Relaxed structures: PtSeTe on Mo0.75W0.25Te2

In the stack, the two sheets are strained by up to about 3% to share a cell.

The stack (Mo12Pt13Se13Te45W4), relaxed in r2SCAN+rVV10:
87
Lattice="13.9962 0 0 -6.9981 12.1211 0 0 0 24.1744" pbc="T T F"
Te -0.002 2.02 6.983
Te 3.501 2.02 6.985
Te 6.996 2.019 6.987
Te 10.498 2.019 6.985
Te -1.75 5.051 6.983
Te 1.749 5.053 6.986
Te 5.249 5.05 6.983
Te 8.748 5.052 6.986
Te -3.499 8.08 6.984
Te 0.002 8.079 6.986
Te 3.497 8.079 6.985
Te 7.001 8.079 6.983
Te -5.248 11.112 6.979
Te -1.749 11.113 6.985
Te 1.749 11.11 6.983
Te 5.248 11.112 6.982
Mo 3.497 0.001 8.794
Mo -1.753 3.034 8.797
W 1.747 3.031 8.799
Mo 5.248 3.034 8.8
W 8.747 3.03 8.802
Mo -3.495 6.06 8.799
Mo -0.004 6.059 8.8
Mo 3.502 6.057 8.799
Mo 6.997 6.058 8.798
Mo -5.246 9.096 8.791
W -1.747 9.093 8.8
Mo 1.751 9.092 8.799
W 5.25 9.087 8.795
Mo -6.997 12.12 8.789
Mo 0.004 12.12 8.8
Mo 3.495 12.117 8.796
Te -0.01 2.016 10.605
Te 3.495 2.022 10.611
Te 6.995 2.019 10.618
Te 10.497 2.013 10.613
Te -1.751 5.051 10.618
Te 1.746 5.052 10.616
Te 5.251 5.051 10.618
Te 8.751 5.055 10.616
Te -3.498 8.087 10.61
Te 0.003 8.08 10.618
Te 3.502 8.075 10.611
Te 7.008 8.081 10.603
Te -5.251 11.116 10.599
Te -1.752 11.119 10.612
Te 1.751 11.106 10.616
Te 5.25 11.107 10.599
Te 8.383 0.485 14.47
Te 4.623 1.412 14.472
Te 0.856 2.349 14.476
Te 11.077 3.281 14.471
Te 7.306 4.208 14.469
Te 3.541 5.143 14.469
Te -0.227 6.075 14.467
Te -3.999 7 14.473
Te 6.225 7.937 14.478
Te 2.458 8.876 14.471
Te -1.304 9.801 14.47
Te -5.071 10.732 14.482
Te 5.153 11.676 14.481
Pt 0.311 0.171 15.863
Pt 10.537 1.105 15.863
Pt 6.771 2.036 15.862
Pt 3.004 2.967 15.862
Pt -0.766 3.901 15.86
Pt 9.461 4.831 15.863
Pt 5.692 5.762 15.861
Pt 1.925 6.697 15.859
Pt -1.842 7.628 15.859
Pt 8.384 8.559 15.862
Pt 4.614 9.494 15.862
Pt 0.848 10.427 15.86
Pt -2.919 11.358 15.863
Se 12.691 1.725 17.15
Se 1.388 4.522 17.149
Se -2.381 5.452 17.15
Se 4.079 7.319 17.15
Se 0.309 8.252 17.149
Se 6.77 10.115 17.149
Se 2.464 0.793 17.151
Se 8.922 2.655 17.152
Se 5.157 3.589 17.151
Se 7.846 6.383 17.15
Se -3.459 9.182 17.15
Se 2.999 11.049 17.15
Se -0.768 11.981 17.151
